Relaxed structures: Fm-3m CaF2(110) on Pnma YAlO3(100)

2 cells of CaF2(110) on 1 of YAlO3(100), with [001] along [001]; the film is strained by −4.1% and −4.8% in the plane and +4.0% along its normal. The learned potential PET-MAD placed the film on the substrate, for up to three pairs of terminations. DFT then relaxed up to 6 Å on each side of the interface, with the rest of the substrate held and the rest of the film rigid, and the same atoms of each slab alone.

The interface (14 Al, 20 Ca, 40 F, 42 O and 14 Y atoms), relaxed in r2SCAN+rVV10:
130
Lattice="5.168 0 0 0 7.3587 0 0 0 51.2" pbc="T T F"
O 3.519 0.122 6.57
O 3.518 3.56 6.568
Y 2.726 5.521 7.223
O 0.43 1.84 7.291
O 4.953 5.519 7.495
Al 5.046 0.093 7.571
Y 2.62 1.843 7.65
Al 5.045 3.587 7.57
O 1.501 3.975 8.528
O 1.502 7.061 8.529
O 4.131 0.306 9.128
O 4.129 3.371 9.126
Y 0.118 5.519 9.838
O 2.152 1.84 10.017
Al 2.581 0.017 10.127
Al 2.581 3.662 10.128
O 3.006 5.519 10.211
Y 5.117 1.84 10.455
O 1.078 4.005 11.251
O 1.078 7.032 11.251
O 3.65 0.322 11.71
O 3.65 3.357 11.71
Y 2.523 5.519 12.532
O 0.429 1.84 12.697
Al 0 0 12.808
Al 0 3.679 12.808
O 4.739 5.519 12.919
Y 2.645 1.84 13.084
O 1.518 4.001 13.906
O 1.518 7.037 13.906
O 4.102 0.322 14.364
O 4.102 3.357 14.364
Y 0.061 5.519 15.186
O 2.155 1.84 15.351
Al 2.584 0 15.462
Al 2.584 3.679 15.462
O 3.013 5.519 15.573
Y 5.107 1.84 15.738
O 1.066 4.001 16.56
O 1.066 7.037 16.56
O 3.65 0.322 17.018
O 3.65 3.357 17.018
Y 2.523 5.519 17.84
O 0.429 1.84 18.005
Al 0 0 18.116
Al 0 3.679 18.116
O 4.739 5.519 18.227
Y 2.645 1.84 18.392
O 1.533 3.997 19.198
O 1.533 7.041 19.198
O 4.106 0.318 19.691
O 4.106 3.361 19.691
Y 0.056 5.519 20.46
O 2.176 1.84 20.696
Al 2.594 3.691 20.789
Al 2.594 7.347 20.788
O 3.02 5.519 20.908
Y 5.083 1.84 21.079
O 1.048 3.984 21.787
O 1.048 7.055 21.788
O 3.654 0.296 22.422
O 3.654 3.384 22.422
Al 0.116 3.768 23.323
Y 2.568 5.519 23.258
Al 0.115 7.271 23.323
O 0.267 1.84 23.377
O 4.743 5.52 23.561
Y 2.501 1.84 23.771
O 1.59 3.842 24.377
O 1.59 7.197 24.377
F 3.023 1.841 25.88
F 3.049 5.521 26.574
Ca 1.704 3.733 26.674
F 0.423 5.521 26.721
Ca 1.704 7.308 26.674
F 0.474 1.842 26.771
F 3.063 0.117 28.527
F 3.063 3.567 28.527
Ca 4.322 5.521 28.539
Ca 4.481 1.842 28.703
F 0.536 3.729 28.722
F 0.536 7.314 28.722
F 3.169 1.842 30.639
Ca 1.831 3.693 30.632
F 3.153 5.522 30.557
Ca 1.831 7.351 30.632
F 0.531 1.842 30.652
F 0.502 5.521 30.671
F 0.581 0.003 32.618
F 3.099 0.002 32.618
Ca 4.424 1.843 32.619
F 0.581 3.682 32.618
F 3.099 3.682 32.618
Ca 4.424 5.522 32.619
Ca 1.84 0.003 34.613
F 0.515 1.842 34.613
F 3.165 1.843 34.613
Ca 1.84 3.682 34.613
F 0.515 5.521 34.613
F 3.165 5.522 34.613
F 0.581 0.003 36.608
F 3.099 0.002 36.608
Ca 4.424 1.843 36.608
F 0.581 3.682 36.608
F 3.099 3.682 36.608
Ca 4.424 5.522 36.608
Ca 1.84 0.003 38.603
F 0.515 1.842 38.603
F 3.165 1.843 38.603
Ca 1.84 3.682 38.603
F 0.515 5.521 38.603
F 3.165 5.522 38.603
F 0.586 0.001 40.605
F 3.096 0.001 40.606
Ca 4.425 1.841 40.58
F 0.586 3.681 40.605
F 3.096 3.681 40.606
Ca 4.425 5.521 40.58
F 0.517 1.84 42.57
F 3.161 1.84 42.573
F 0.517 5.519 42.57
F 3.161 5.519 42.573
Ca 1.839 0 42.662
Ca 1.839 3.68 42.662
Ca 4.424 1.839 44.437
Ca 4.424 5.518 44.437
F 0.54 0 44.615
F 0.54 3.679 44.615
F 3.142 3.678 44.62
F 3.142 7.357 44.62

The strained slab of Fm-3m CaF2(110) alone (20 Ca and 40 F atoms), relaxed in r2SCAN+rVV10:
60
Lattice="5.168 0 0 0 7.3587 0 0 0 32" pbc="T T F"
F 0.581 1.843 7.017
F 3.148 1.844 7.018
F 0.579 5.523 7.017
F 3.15 5.523 7.017
Ca 1.864 0.004 7.18
Ca 1.864 3.683 7.18
F 0.601 0.004 9.05
Ca 4.448 1.844 8.964
F 0.601 3.683 9.05
Ca 4.448 5.523 8.964
F 3.127 0.004 9.05
F 3.127 3.683 9.05
Ca 1.864 0.005 11.04
F 0.538 1.844 11.012
F 3.191 1.844 11.012
Ca 1.864 3.684 11.04
F 0.537 5.524 11.012
F 3.19 5.524 11.013
F 0.605 0.005 13.009
F 3.122 0.005 13.009
Ca 4.448 1.845 13.01
F 0.605 3.685 13.009
F 3.122 3.684 13.009
Ca 4.448 5.525 13.01
Ca 1.864 0.006 15.005
F 0.538 1.845 15.004
F 3.189 1.845 15.004
Ca 1.864 3.685 15.005
F 0.538 5.524 15.004
F 3.189 5.524 15.004
F 0.605 0.005 16.999
F 3.122 0.005 16.999
Ca 4.448 1.845 16.999
F 0.605 3.685 16.999
F 3.122 3.684 16.999
Ca 4.448 5.525 16.999
Ca 1.864 0.006 18.994
F 0.538 1.845 18.994
F 3.189 1.845 18.994
Ca 1.864 3.685 18.994
F 0.538 5.524 18.994
F 3.189 5.524 18.994
F 0.61 0.004 20.996
F 3.119 0.004 20.997
Ca 4.448 1.844 20.971
F 0.61 3.683 20.996
F 3.119 3.683 20.997
Ca 4.448 5.523 20.971
F 0.541 1.843 22.961
F 3.185 1.842 22.964
F 0.541 5.522 22.961
F 3.185 5.522 22.964
Ca 1.863 0.003 23.053
Ca 1.863 3.682 23.053
Ca 4.448 1.842 24.828
Ca 4.448 5.521 24.828
F 0.564 0.002 25.006
F 3.165 0.001 25.011
F 0.564 3.682 25.006
F 3.165 3.681 25.011
